Relaxed point defects in Sn2TeS (P21/m)

Each is one defect in a periodic cell, named by the atoms that it adds and removes. Nearby atoms may have rearranged, and its site needn't be the most stable one. Unless it was free, the lattice is the bulk crystal's, which may come from another functional.

One interstitial H atom (HS12Sn24Te12, charge +1), loosely relaxed in r2SCAN+rVV10:
49
Lattice="0.0141 0 9.5549 11.4477 0 0.1755 0 12.5825 0" pbc="T T T"
S 7.266 3.094 0.132
S 7.244 7.331 0.116
S 7.234 11.597 0.138
Sn 1.571 5.268 0.478
Sn 1.568 9.473 0.456
Sn 1.173 1.065 0.636
H 4.698 1.135 0.91
Sn 6.77 5.244 1.699
Sn 6.771 9.445 1.707
Sn 6.993 1.059 1.804
Te 9.675 5.216 2.433
Te 9.677 9.469 2.4
Te 1.782 3.159 2.55
Te 1.77 7.35 2.51
Te 1.772 11.506 2.548
Te 9.777 1.047 2.564
Sn 4.702 3.165 3.312
Sn 4.656 7.336 3.292
Sn 4.688 11.507 3.312
Sn 9.919 7.327 4.414
Sn 9.882 3.172 4.586
Sn 9.891 11.441 4.57
S 4.223 1.052 4.881
S 7.264 3.144 4.926
S 4.163 5.25 4.89
S 7.293 7.343 4.884
S 4.173 9.437 4.897
S 7.274 11.506 4.922
Sn 1.609 1.068 5.221
Sn 1.525 5.282 5.233
Sn 1.541 9.454 5.271
Sn 6.818 1.047 6.537
Sn 6.855 5.282 6.504
Sn 6.862 9.395 6.511
Te 9.73 1.054 7.164
Te 9.716 5.279 7.233
Te 1.729 3.149 7.273
Te 1.732 7.331 7.317
Te 9.726 9.415 7.275
Te 1.761 11.538 7.304
Sn 4.613 3.3 7.876
Sn 4.662 11.36 7.906
Sn 4.628 7.328 7.965
Sn 9.88 3.135 9.231
Sn 9.853 11.52 9.257
S 3.871 1.074 9.368
Sn 9.866 7.303 9.367
S 4.202 5.252 9.582
S 4.204 9.412 9.589

One interstitial H atom (HS12Sn24Te12, charge -1), loosely relaxed in r2SCAN+rVV10:
49
Lattice="0.0141 0 9.5549 11.4477 0 0.1755 0 12.5825 0" pbc="T T T"
Sn 1.591 1.069 0.444
Sn 1.632 9.447 0.438
Sn 1.628 5.272 0.466
Sn 6.935 1.059 1.574
Sn 6.667 5.238 1.645
Sn 6.653 9.471 1.635
H 4.158 1.036 2.442
Te 9.762 1.055 2.432
Te 9.616 9.445 2.439
Te 1.726 3.133 2.545
Te 9.615 5.244 2.46
Te 1.852 7.338 2.481
Te 1.759 11.514 2.513
Sn 4.584 2.773 3.203
Sn 4.599 11.891 3.199
Sn 4.74 7.345 3.425
Sn 9.877 3.134 4.518
Sn 9.909 7.32 4.469
Sn 9.909 11.486 4.499
S 7.325 3.111 4.989
S 4.227 5.3 4.956
S 7.319 7.343 4.974
S 4.203 9.356 4.991
S 7.353 11.565 4.991
S 4.175 1.032 5.175
Sn 1.518 1.063 5.249
Sn 1.664 5.314 5.192
Sn 1.627 9.394 5.224
Sn 6.893 5.237 6.579
Sn 6.89 9.47 6.58
Sn 6.999 1.048 6.65
Te 9.788 5.28 7.227
Te 9.781 9.425 7.246
Te 9.872 1.065 7.261
Te 1.687 3.17 7.262
Te 1.66 11.485 7.282
Te 1.668 7.321 7.366
Sn 4.578 3.122 7.804
Sn 4.576 7.333 7.833
Sn 4.557 11.542 7.785
Sn 9.971 3.176 9.314
Sn 9.86 7.317 9.347
Sn 9.937 11.479 9.322
S 4.185 1.04 9.392
S 4.213 5.204 9.493
S 4.216 9.474 9.477
S 7.326 11.547 9.549
S 7.352 3.163 9.569
S 7.239 7.346 9.647
